Relaxed structures from a DFT study of an O vacancy in amorphous In-Ga-Zn oxide (In:Ga:Zn = 4:2:3)

They can include metastable forms and reference structures, such as a clean host or a free molecule. Learned potentials proposed many of the starting structures, and made any amorphous part.

A periodic cell (Ga16In32O95Zn24, charge +2), relaxed in r2SCAN:
167
Lattice="13.0016 0 0 0 13.0016 0 0 0 13.0016" pbc="T T T"
In 5.186 1.914 0.246
O 7.894 8.665 0.247
In 7.557 10.727 0.271
Zn 9.688 4.294 0.637
O 9.774 6.256 0.558
O 1.441 12.522 0.597
O 12.453 1.702 0.839
O 3.252 2.467 0.789
O 4.493 7.914 0.826
Ga 2.251 3.966 0.915
O 11.154 11.918 0.898
O 5.639 5.053 1.041
O 2.746 5.703 1.117
Ga 4.247 9.71 1.197
O 12.672 7.055 1.379
O 5.686 10.812 1.377
O 10.668 9.332 1.48
Zn 12.69 12.884 1.48
Ga 4.374 6.29 1.717
In 8.93 7.73 1.849
O 6.039 1.08 1.88
In 8.087 1.036 2.009
O 8.191 11.758 2.044
Ga 12.593 3.052 2.052
O 8.395 3.286 2.15
O 11.074 4.093 2.075
Zn 1.129 6.198 2.299
O 2.898 10.283 2.262
Zn 5.142 12.443 2.322
O 1.117 4.048 2.426
Ga 12.024 8.414 2.388
Zn 2.09 12.03 2.359
Zn 9.96 11.011 2.462
In 6.787 4.523 2.819
O 7.574 6.504 2.874
O 3.434 0.126 3.106
Zn 11.126 5.66 3.301
O 10.66 7.514 3.344
O 8.656 9.344 3.346
O 9.629 0.928 3.355
O 2.174 7.365 3.428
O 0.357 12.346 3.356
O 4.822 6.213 3.492
O 0.054 9.453 3.493
Zn 2.03 9.224 3.571
Zn 3.955 1.922 3.735
In 10.079 2.937 3.719
O 12.377 2.422 3.817
O 5.415 3.165 3.833
In 7.232 10.754 3.876
O 12.866 5.695 4.239
O 5.643 12.019 4.156
O 10.702 11.182 4.286
Ga 12.517 10.988 4.356
Zn 0.581 0.938 4.538
In 6.497 7.167 4.542
O 9.942 4.81 4.604
O 2.178 2.324 4.69
In 0.846 3.9 4.686
O 6.14 9.21 4.766
In 3.283 6.629 4.933
In 9.81 8.639 4.935
O 6.997 4.836 5.07
In 3.679 12.144 5.059
O 2.934 10.1 5.247
In 9.942 12.989 5.254
O 7.994 12.059 5.47
O 4.53 1.069 5.554
Ga 6.013 3.299 5.577
Zn 6.36 0.193 5.682
O 10.021 2.148 5.748
Ga 8.667 5.274 5.804
O 8.397 7.169 5.798
O 2.174 5.165 5.875
O 12.111 0.389 5.997
In 12.913 6.738 5.976
O 1.838 12.993 5.967
O 4.876 7.258 6.103
O 11.407 8.093 6.199
O 12.973 10.667 6.184
In 4.839 9.468 6.389
O 6.964 1.944 6.505
O 1.56 7.881 6.485
In 2.881 1.753 6.638
O 12.866 3.356 6.562
Ga 11.613 2.075 6.71
Ga 1.81 9.729 6.713
O 9.367 9.781 6.7
O 4.913 11.572 6.833
O 4.916 3.542 7.046
Ga 0.5 12.334 7.101
Zn 3.377 4.622 7.257
Zn 8.497 11.429 7.326
O 8.735 4.408 7.393
O 9.46 0.118 7.484
In 8.776 2.285 7.532
In 11.467 9.606 7.626
In 8.243 8.239 7.677
O 6.22 8.995 7.92
O 12.908 6.021 7.987
Zn 5.425 7.029 8.019
O 3.226 9.048 8.028
O 1.711 11.089 7.987
O 2.269 3.118 8.12
O 3.76 0.955 8.449
In 0.472 4.06 8.434
Ga 4.731 12.409 8.45
O 10.782 2.325 8.46
O 3.834 6.088 8.525
O 7.201 6.659 8.52
O 12.974 0.29 8.569
In 5.665 2.317 8.639
In 1.888 7.268 8.607
O 9.965 8.312 8.95
O 6.276 0.286 9
O 12.916 8.534 8.971
In 10.879 0.218 9.107
O 11.086 11.083 9.055
O 8.056 10.713 9.178
O 7.612 2.971 9.42
In 8.143 5.102 9.364
In 11.474 6.879 9.389
Ga 2.628 10.232 9.428
Zn 2.815 2.05 9.805
O 10.14 5.39 9.781
In 6.164 9.903 9.799
O 4.317 11.098 9.75
O 1.818 5.375 9.878
O 4.325 3.308 10.039
Zn 10.724 3.612 10.114
Ga 3.633 5.005 10.066
Zn 7.59 12.466 10.159
O 12.643 3.632 10.286
In 9.775 9.996 10.276
Zn 0.635 12.639 10.266
O 9.147 0.543 10.428
O 2.335 8.374 10.477
O 1.394 10.924 10.689
O 1.615 1.241 11.037
O 5.828 8.297 10.982
O 11.862 0.428 11.14
In 0.243 8.927 11.053
O 12.545 6.776 11.275
In 8.212 2.301 11.401
Zn 0.577 5.178 11.364
O 7.378 5.655 11.376
O 11.117 8.994 11.534
O 6.591 11.296 11.458
O 4.386 5.779 11.551
In 12.88 2.194 11.83
In 3.955 7.92 11.765
Zn 4.68 11.62 11.798
O 9.981 3.251 11.932
Zn 7.32 7.454 11.96
O 6.399 3.098 12.132
O 9.473 10.996 12.125
O 4.285 0.379 12.231
Ga 5.937 4.895 12.216
In 10.168 0.012 12.335
O 3.597 10.089 12.46
O 0.892 3.874 12.682
Zn 1.76 10.839 12.691
Zn 2.504 0.888 12.778
Zn 11.404 6.862 12.838
O 8.432 0.909 12.986
O 0.143 9.82 12.962
Ga 11.276 10.208 12.979

A periodic cell (Ga16In32O95Zn24, charge +2), relaxed in HSE06:
167
Lattice="13.0016 0 0 0 13.0016 0 0 0 13.0016" pbc="T T T"
O 0.327 9.644 0.034
Ga 11.536 10.173 0.066
In 5.165 1.917 0.224
In 7.521 10.704 0.246
O 7.885 8.645 0.269
O 9.772 6.238 0.598
O 1.456 12.495 0.599
Zn 9.647 4.269 0.67
O 12.506 1.719 0.847
O 3.241 2.486 0.752
O 4.482 7.911 0.814
O 11.221 11.873 0.793
Ga 2.224 3.967 0.904
O 5.666 5.057 1.032
O 2.763 5.685 1.128
Ga 4.262 9.707 1.198
O 5.699 10.795 1.404
O 12.658 6.984 1.487
O 10.742 9.312 1.481
Zn 12.7 12.898 1.467
Ga 4.396 6.281 1.691
O 6.063 1.06 1.813
In 8.917 7.713 1.857
In 8.097 1.03 1.98
O 8.201 11.741 2.017
Ga 12.595 3.054 2.078
O 8.374 3.302 2.15
O 11.069 4.077 2.093
Zn 1.182 6.183 2.323
O 2.916 10.278 2.263
Zn 5.161 12.45 2.334
O 1.122 4.046 2.439
Zn 9.94 10.944 2.447
Zn 2.105 12.028 2.368
Ga 12.025 8.374 2.463
In 6.778 4.526 2.83
O 7.564 6.509 2.888
O 3.448 0.115 3.131
Zn 11.138 5.644 3.34
O 8.679 9.343 3.348
O 0.36 12.343 3.345
O 9.598 0.956 3.35
O 10.636 7.5 3.376
O 4.829 6.226 3.47
O 2.16 7.359 3.483
O 0.057 9.449 3.517
Zn 2.042 9.222 3.57
In 10.06 2.944 3.719
Zn 3.935 1.922 3.786
O 12.383 2.429 3.831
O 5.403 3.166 3.842
In 7.244 10.753 3.866
O 10.713 11.232 4.245
O 5.663 12.026 4.165
O 12.855 5.671 4.317
Ga 12.512 10.995 4.354
Zn 0.569 0.926 4.544
In 6.488 7.177 4.538
O 9.904 4.804 4.601
O 2.157 2.304 4.723
In 0.852 3.892 4.715
O 6.152 9.215 4.76
In 3.311 6.588 4.919
In 9.773 8.597 4.961
O 6.972 4.85 5.06
In 3.697 12.143 5.075
In 9.937 0.002 5.229
O 2.943 10.101 5.258
O 8.023 12.037 5.443
Zn 6.395 0.213 5.632
O 4.511 1.065 5.593
Ga 6.029 3.292 5.579
O 10.038 2.15 5.731
Ga 8.637 5.273 5.801
O 8.373 7.165 5.823
O 2.249 5.119 5.859
O 12.112 0.39 5.996
In 12.892 6.752 6.012
O 1.836 12.964 5.984
O 4.874 7.268 6.084
O 11.382 8.088 6.224
O 12.954 10.664 6.178
O 7.039 1.932 6.367
In 4.851 9.467 6.381
O 1.535 7.877 6.517
O 12.876 3.343 6.579
In 2.845 1.712 6.662
Ga 11.612 2.075 6.701
Ga 1.814 9.721 6.711
O 9.355 9.751 6.704
O 4.897 11.556 6.839
O 5.002 3.537 7.1
Ga 0.477 12.318 7.101
Zn 3.424 4.58 7.267
Zn 8.52 11.431 7.31
O 8.69 4.392 7.377
O 9.451 0.144 7.453
In 8.765 2.285 7.495
In 11.456 9.606 7.632
In 8.241 8.246 7.712
O 6.21 8.986 7.92
O 12.896 6.014 8
Zn 5.43 7.024 8.002
O 3.218 9.05 8.024
O 1.667 11.058 7.993
O 2.266 3.117 8.116
O 10.767 2.334 8.437
In 0.479 4.069 8.426
Ga 4.727 12.427 8.434
O 3.729 0.951 8.468
O 3.839 6.077 8.523
O 7.207 6.663 8.524
O 12.954 0.273 8.567
In 1.908 7.275 8.599
In 5.639 2.337 8.721
O 6.251 0.323 9
O 9.948 8.348 9.011
O 12.904 8.516 8.979
O 11.022 11.124 8.97
In 10.858 0.248 9.081
O 8.021 10.728 9.149
In 8.135 5.097 9.347
O 7.599 2.983 9.418
In 11.462 6.901 9.393
Ga 2.619 10.242 9.416
O 10.134 5.405 9.699
O 4.301 11.106 9.719
Zn 2.782 2.047 9.814
In 6.147 9.915 9.783
O 1.816 5.409 9.879
O 4.282 3.319 10.066
Zn 10.724 3.64 10.084
Ga 3.626 5.027 10.079
Zn 7.572 12.46 10.163
O 12.644 3.642 10.27
In 9.768 10.081 10.271
Zn 0.6 12.643 10.278
O 9.122 0.568 10.4
O 2.357 8.372 10.47
O 1.389 10.922 10.699
O 1.57 1.256 11.05
O 5.837 8.313 10.969
In 0.291 8.915 11.044
O 11.826 0.459 11.127
Zn 0.554 5.199 11.336
O 12.477 6.801 11.314
In 8.237 2.318 11.394
O 7.375 5.653 11.361
O 6.53 11.295 11.436
O 11.251 9.305 11.48
O 4.402 5.792 11.55
In 12.848 2.217 11.832
In 3.981 7.936 11.756
Zn 4.65 11.648 11.758
O 9.965 3.325 11.9
Zn 7.318 7.457 11.947
O 9.255 11.06 12.036
O 6.396 3.082 12.117
O 4.257 0.399 12.215
Ga 5.95 4.885 12.207
In 10.139 12.937 12.278
O 3.638 10.085 12.455
O 0.854 3.909 12.681
Zn 1.811 10.817 12.7
Zn 2.478 0.894 12.776
O 8.537 0.982 12.992
Zn 11.46 6.723 12.954

A periodic cell (Ga16In32O95Zn24, charge +2), relaxed in r2SCAN:
167
Lattice="13.0016 0 0 0 13.0016 0 0 0 13.0016" pbc="T T T"
In 5.075 1.9 0.344
O 7.897 8.564 0.263
In 7.525 10.628 0.284
O 9.492 6.203 0.423
Zn 9.711 4.169 0.598
O 1.396 12.465 0.622
O 12.424 1.763 0.744
O 5.886 5.158 0.839
O 4.546 7.945 0.845
O 11.118 11.967 0.895
Ga 2.28 3.916 1.069
O 2.959 5.587 1.17
Ga 4.237 9.715 1.281
O 12.524 7.109 1.364
Zn 12.679 12.94 1.408
O 3.525 2.641 1.499
Zn 1.47 6.868 1.455
Ga 4.575 6.277 1.583
O 10.616 9.437 1.626
O 5.7 10.791 1.595
In 8.974 7.84 1.93
In 8.065 0.95 1.983
O 6.029 1.153 1.994
Ga 12.517 3.043 2.03
O 11.052 4.165 2.025
O 8.442 3.183 2.051
O 8.186 11.653 2.062
O 2.808 10.211 2.277
O 1.05 3.931 2.43
Zn 1.993 11.941 2.385
Zn 5.056 12.534 2.39
Ga 11.973 8.421 2.485
Zn 10.061 11.3 2.452
In 7.006 4.606 2.589
O 7.729 6.484 2.898
O 3.32 0.036 3.192
O 2.312 7.33 3.225
Zn 11.161 5.664 3.336
O 5.09 5.967 3.326
O 0.234 12.321 3.329
O 9.579 0.802 3.369
Zn 3.42 2.007 3.364
O 10.59 7.529 3.398
O 0.093 9.406 3.528
O 8.275 9.087 3.572
In 10.069 2.843 3.724
Zn 2.091 9.136 3.691
O 12.221 2.393 3.775
In 7.041 10.77 3.759
In 6.541 7.425 4.314
O 10.646 11.014 4.317
O 5.591 12.224 4.256
O 12.77 5.72 4.416
Ga 12.503 10.938 4.368
O 9.89 4.745 4.519
O 5.716 9.307 4.526
Zn 0.531 0.871 4.589
In 0.694 3.906 4.633
In 3.377 6.242 4.574
O 1.949 2.245 4.677
O 7.056 4.234 4.701
O 4.581 2.298 4.934
In 9.766 8.774 4.981
In 3.574 12.153 5.126
O 2.859 10.076 5.293
In 9.903 12.887 5.306
O 8.025 11.798 5.456
O 2.42 4.814 5.643
Ga 8.517 5.138 5.603
Ga 6.064 3.046 5.669
O 9.982 2.072 5.767
O 8.196 7.01 5.763
O 4.886 7.088 5.833
O 1.802 12.873 5.909
Zn 6.452 12.899 5.873
O 12.04 0.334 5.96
In 12.75 6.743 6.139
O 11.379 8.221 6.159
O 12.925 10.649 6.196
In 3.118 2.884 6.408
In 4.775 9.31 6.381
O 6.84 1.646 6.641
O 12.955 3.216 6.621
O 1.392 7.874 6.744
Ga 11.609 2.024 6.751
Ga 1.754 9.725 6.761
O 4.93 11.768 6.783
O 9.334 9.603 6.889
Ga 0.49 12.338 7.064
O 5.197 3.822 7.153
O 8.419 4.253 7.189
Zn 5.303 5.779 7.183
Zn 8.436 11.24 7.414
In 8.723 2.146 7.53
O 9.364 12.981 7.471
In 8.055 8.039 7.66
O 6.354 9.231 7.735
In 11.502 9.639 7.67
O 12.33 5.808 7.914
O 3.326 9.204 7.91
O 3.843 1.196 8.101
O 1.479 10.989 8.113
O 2.39 3.483 8.304
O 10.674 2.225 8.443
O 6.809 6.415 8.356
Ga 4.692 12.579 8.414
O 12.824 0.237 8.502
In 0.448 4.182 8.466
O 4.064 6.182 8.635
In 2.322 7.382 8.58
In 5.659 2.355 8.735
In 10.774 0.12 9.113
O 6.173 0.334 9.229
In 8.069 4.994 9.162
O 12.408 8.462 9.177
O 10.924 10.985 9.152
O 9.372 7.934 9.288
O 8 10.713 9.303
O 7.62 2.909 9.421
In 11.201 6.734 9.444
Ga 2.576 10.429 9.511
Zn 2.785 2.009 9.562
Ga 3.43 4.792 9.725
In 6.06 9.919 9.691
O 4.315 11.225 9.673
O 9.951 5.158 9.798
O 1.737 5.634 9.768
Zn 5.625 6.744 9.899
O 4.333 3.237 10.139
Zn 10.719 3.463 10.139
O 12.61 3.557 10.233
O 2.165 8.732 10.245
Zn 0.512 12.712 10.202
In 9.677 9.753 10.329
Zn 7.527 12.398 10.262
O 9.089 0.501 10.432
O 5.286 8.381 10.762
O 1.63 1.328 10.873
O 1.842 11.539 10.862
O 11.85 0.493 11.111
O 7.136 5.72 11.102
In 0.167 8.45 11.204
O 4.333 5.717 11.294
O 12.294 6.456 11.274
In 8.136 2.217 11.413
O 6.525 11.176 11.528
Zn 0.986 5.536 11.627
In 0.005 2.305 11.798
O 10.833 8.66 11.783
Zn 4.634 11.535 11.764
In 3.563 7.927 11.881
O 9.904 3.139 11.952
Ga 5.779 4.784 12.02
O 6.318 3.011 12.145
O 9.489 10.947 12.123
Zn 2.425 0.269 12.232
In 10.179 0.014 12.289
Zn 8.042 6.929 12.274
O 4.282 0.247 12.482
O 1.277 3.868 12.539
O 1.655 7.315 12.464
O 12.939 9.953 12.633
O 3.537 10.096 12.563
Zn 1.656 10.724 12.7
Zn 11.223 6.873 12.831
O 8.362 0.771 12.966
Ga 11.11 10.144 12.967

A periodic cell (Ga16In32O95Zn24, charge +2), relaxed in HSE06:
167
Lattice="13.0016 0 0 0 13.0016 0 0 0 13.0016" pbc="T T T"
In 5.063 1.892 0.342
O 7.891 8.567 0.286
In 7.51 10.615 0.294
O 9.506 6.222 0.444
Zn 9.705 4.179 0.608
O 1.407 12.464 0.614
O 12.443 1.77 0.737
O 4.519 7.946 0.833
O 5.902 5.165 0.853
O 11.119 11.955 0.879
Ga 2.276 3.913 1.079
O 2.959 5.58 1.187
Ga 4.222 9.718 1.265
Zn 1.485 6.883 1.45
O 12.542 7.139 1.367
Zn 12.68 12.935 1.39
O 3.526 2.639 1.496
Ga 4.577 6.279 1.567
O 10.622 9.427 1.621
O 5.683 10.787 1.558
In 8.97 7.852 1.94
In 8.066 0.965 1.971
O 6.038 1.124 1.955
Ga 12.517 3.038 2.034
O 11.052 4.154 2.031
O 8.426 3.205 2.054
O 8.174 11.645 2.06
O 2.805 10.214 2.27
O 1.053 3.909 2.443
Zn 10.054 11.28 2.442
Zn 2.007 11.957 2.38
Zn 5.087 12.511 2.41
Ga 11.968 8.425 2.498
In 7.027 4.634 2.597
O 7.718 6.513 2.915
O 3.345 0.022 3.212
O 2.299 7.335 3.242
O 5.081 6.001 3.314
O 0.249 12.327 3.319
O 9.531 0.841 3.385
Zn 3.414 1.995 3.373
Zn 11.164 5.648 3.356
O 10.591 7.513 3.392
O 0.076 9.422 3.535
O 8.327 9.107 3.581
In 10.072 2.845 3.729
Zn 2.074 9.148 3.68
O 12.213 2.399 3.776
In 7.094 10.769 3.809
In 6.518 7.406 4.331
O 10.66 11.094 4.301
O 5.607 12.186 4.264
Ga 12.496 10.961 4.367
O 9.856 4.738 4.507
O 12.753 5.696 4.462
Zn 0.537 0.861 4.599
In 0.69 3.893 4.642
In 3.378 6.241 4.553
O 5.784 9.3 4.58
O 1.945 2.241 4.701
O 7.026 4.268 4.705
O 4.578 2.337 4.933
In 9.732 8.653 5.016
In 3.579 12.125 5.13
O 2.872 10.056 5.296
In 9.908 12.904 5.297
O 8.041 11.812 5.473
O 2.429 4.815 5.607
Ga 8.503 5.126 5.61
Ga 6.065 3.055 5.675
O 9.987 2.074 5.768
O 8.198 7.005 5.781
O 4.878 7.073 5.827
O 1.803 12.831 5.898
Zn 6.456 12.896 5.876
O 12.049 0.347 5.964
In 12.759 6.738 6.163
O 11.376 8.197 6.168
O 12.909 10.645 6.199
In 3.126 2.916 6.398
In 4.786 9.295 6.393
O 6.852 1.653 6.62
O 12.928 3.239 6.63
Ga 11.606 2.025 6.755
O 1.378 7.875 6.783
Ga 1.769 9.716 6.764
O 4.929 11.769 6.781
O 9.322 9.567 6.881
Ga 0.488 12.326 7.059
O 5.201 3.816 7.163
O 8.399 4.235 7.185
Zn 5.307 5.779 7.199
Zn 8.487 11.234 7.424
In 8.723 2.14 7.519
O 9.375 12.992 7.464
In 11.492 9.641 7.65
In 8.042 8.037 7.691
O 6.33 9.187 7.77
O 12.377 5.834 7.948
O 3.334 9.192 7.9
O 3.852 1.187 8.106
O 1.489 10.979 8.102
O 2.374 3.473 8.276
O 10.665 2.218 8.439
O 6.822 6.397 8.371
Ga 4.695 12.575 8.411
O 12.805 0.204 8.496
In 0.45 4.18 8.472
In 2.35 7.377 8.583
In 5.653 2.344 8.735
O 4.076 6.183 8.65
In 10.764 0.126 9.11
O 10.871 10.988 9.105
O 6.179 0.329 9.208
In 8.068 4.97 9.161
O 12.346 8.495 9.192
O 9.356 7.936 9.302
O 7.986 10.692 9.303
O 7.607 2.902 9.423
In 11.196 6.746 9.443
Zn 2.779 2.013 9.544
Ga 2.571 10.437 9.509
Ga 3.455 4.799 9.75
O 9.961 5.161 9.714
In 6.051 9.918 9.701
O 4.315 11.218 9.662
O 1.766 5.628 9.771
Zn 5.644 6.736 9.921
O 4.323 3.226 10.117
Zn 10.721 3.48 10.135
O 12.612 3.552 10.232
O 2.151 8.736 10.223
Zn 7.526 12.386 10.246
Zn 0.497 12.728 10.204
In 9.685 9.752 10.318
O 9.082 0.498 10.438
O 5.267 8.381 10.754
O 1.84 11.553 10.847
O 1.616 1.339 10.865
O 11.831 0.504 11.11
O 7.159 5.72 11.115
In 0.166 8.447 11.183
O 4.367 5.697 11.301
O 12.295 6.473 11.266
In 8.138 2.218 11.415
O 6.528 11.167 11.534
Zn 0.989 5.542 11.617
In 0.014 2.315 11.799
O 10.806 8.655 11.785
Zn 4.643 11.542 11.772
O 9.86 3.206 11.927
In 3.558 7.949 11.873
Ga 5.814 4.783 12.039
O 9.485 10.936 12.113
Zn 2.422 0.267 12.21
O 6.315 3.002 12.155
Zn 8.076 6.937 12.282
In 10.176 12.984 12.274
O 4.282 0.283 12.411
O 1.668 7.323 12.446
O 1.265 3.879 12.554
O 12.924 9.955 12.579
O 3.524 10.101 12.55
Zn 1.637 10.733 12.681
Zn 11.24 6.897 12.844
O 8.418 0.807 12.976
Ga 11.102 10.131 12.959

A periodic cell (Ga16In32O95Zn24, charge +2), relaxed in r2SCAN:
167
Lattice="13.0016 0 0 0 13.0016 0 0 0 13.0016" pbc="T T T"
Ga 11.197 10.224 0.04
O 0.049 9.993 0.062
O 7.862 8.595 0.224
In 7.566 10.633 0.197
In 5.253 2.044 0.332
O 9.52 6.375 0.475
O 1.43 12.636 0.637
O 12.377 1.831 0.743
Zn 9.488 4.38 0.827
O 4.561 7.887 0.752
O 3.304 2.468 0.874
O 5.718 4.918 0.888
O 11.149 12.03 0.859
Ga 2.242 3.951 0.982
O 2.866 5.635 1.115
Ga 4.21 9.639 1.183
Zn 12.678 0.036 1.401
Zn 1.425 6.973 1.408
O 12.471 7.183 1.424
Ga 4.527 6.228 1.536
O 10.466 9.485 1.599
O 5.7 10.694 1.572
Zn 4.891 12.484 1.722
O 6.047 1.041 1.931
O 8.179 11.674 1.911
In 8.085 0.994 1.957
Ga 12.535 3.173 1.975
O 11.045 4.266 2.029
In 8.841 7.848 1.975
O 2.675 10.29 1.952
O 8.35 3.221 2.181
O 1.118 3.948 2.436
Zn 10.053 11.523 2.4
Zn 2.005 12.061 2.426
Ga 11.844 8.528 2.467
In 6.696 4.448 2.826
O 7.689 6.318 2.785
O 9.802 0.789 3.087
O 2.296 7.542 3.084
O 3.558 12.955 3.069
O 5.008 6.101 3.301
O 0.253 12.442 3.311
Zn 11.147 5.755 3.365
Zn 1.87 9.33 3.448
O 10.504 7.655 3.482
O 12.905 9.557 3.504
In 6.972 10.868 3.52
In 10.085 2.912 3.59
Zn 3.94 1.818 3.664
O 12.272 2.528 3.738
O 7.914 8.989 3.656
O 5.349 3.111 3.818
O 10.491 11.132 4.279
Ga 12.374 11.118 4.331
Zn 0.524 1.089 4.405
O 12.799 5.842 4.367
In 6.689 7.163 4.392
O 9.936 4.769 4.527
In 0.903 4.059 4.603
In 3.432 6.719 4.562
O 5.218 10.614 4.551
O 2.117 2.278 4.654
O 7.611 12.512 4.68
O 6.963 4.757 5.037
O 2.461 10.308 5.012
In 3.695 12.039 5.041
In 9.678 8.835 5.059
In 9.615 12.97 5.125
O 4.567 0.937 5.4
O 9.878 2.066 5.547
O 5.029 7.75 5.506
Ga 5.945 3.264 5.567
O 2.405 5.275 5.584
Ga 8.657 5.199 5.717
O 8.424 7.082 5.771
Zn 6.337 0.189 5.938
O 12.275 0.529 5.865
In 12.645 6.861 6.07
O 12.763 10.91 6.103
O 2.066 12.898 6.211
Ga 11.566 2.156 6.397
O 12.765 3.517 6.403
In 5.135 9.672 6.429
O 11.263 8.359 6.468
In 2.969 1.793 6.579
Ga 1.925 9.719 6.629
O 8.607 9.765 6.554
O 6.866 1.977 6.675
O 1.321 7.967 6.709
O 4.688 3.408 6.923
O 5.301 11.797 6.981
Ga 0.469 12.444 6.977
Zn 3.293 4.707 7.164
O 8.755 4.339 7.283
O 9.329 12.995 7.281
In 8.806 2.262 7.502
In 8.088 8.043 7.686
O 3.45 9.575 7.682
Zn 8.906 11.204 7.725
In 12.114 9.775 7.813
O 2.098 3.181 8.023
O 12.755 6.002 8.014
O 6.198 8.951 8.043
O 10.838 2.17 8.12
O 1.157 10.637 8.091
O 6.937 6.403 8.288
O 3.794 1.028 8.414
In 0.17 3.95 8.427
O 3.689 6.145 8.462
O 0.006 0.129 8.599
In 1.622 7.115 8.647
Ga 4.801 12.512 8.575
In 5.652 2.381 8.654
Zn 5.292 7.23 8.803
O 10.793 11.028 8.873
In 10.943 0.288 9.042
In 8.102 5.047 9.207
O 9.561 8.113 9.194
O 12.725 8.394 9.331
Ga 2.583 10.229 9.35
O 6.193 0.424 9.38
O 7.627 2.955 9.361
In 11.273 6.866 9.447
O 8.028 10.705 9.433
O 10.066 5.253 9.594
Zn 2.704 2.126 9.655
O 4.23 11.194 9.781
O 4.246 3.352 9.943
O 1.667 5.351 9.924
In 6.104 9.904 9.913
Ga 3.489 5.006 9.994
O 2.375 8.492 10.058
O 12.391 3.354 10.202
O 9.205 0.577 10.346
In 9.79 9.827 10.336
Zn 7.605 12.475 10.26
Zn 0.655 12.589 10.348
O 5.332 8.152 10.561
O 1.455 10.915 10.79
O 1.75 1.206 11.039
Zn 10.951 4.367 11.02
O 11.917 0.394 11.114
O 7.37 5.581 11.243
In 8.238 2.35 11.325
O 12.009 6.098 11.349
In 0.429 8.891 11.3
O 4.31 5.714 11.478
O 6.489 11.279 11.548
Zn 0.873 5.618 11.705
O 11.145 8.818 11.702
Zn 4.536 11.637 11.727
In 0.007 2.222 11.77
In 3.649 7.85 11.76
O 6.314 3.03 11.941
Ga 5.878 4.858 12.023
O 9.546 10.966 12.106
In 10.188 0.05 12.248
O 9.784 3.416 12.174
Zn 8.035 6.976 12.27
O 1.595 7.403 12.382
O 3.606 10.053 12.444
O 1.026 3.919 12.603
Zn 2.56 0.94 12.822
O 4.365 0.142 12.855
O 8.402 0.888 12.897
Zn 11.268 7.018 12.863
Zn 1.784 10.865 12.872
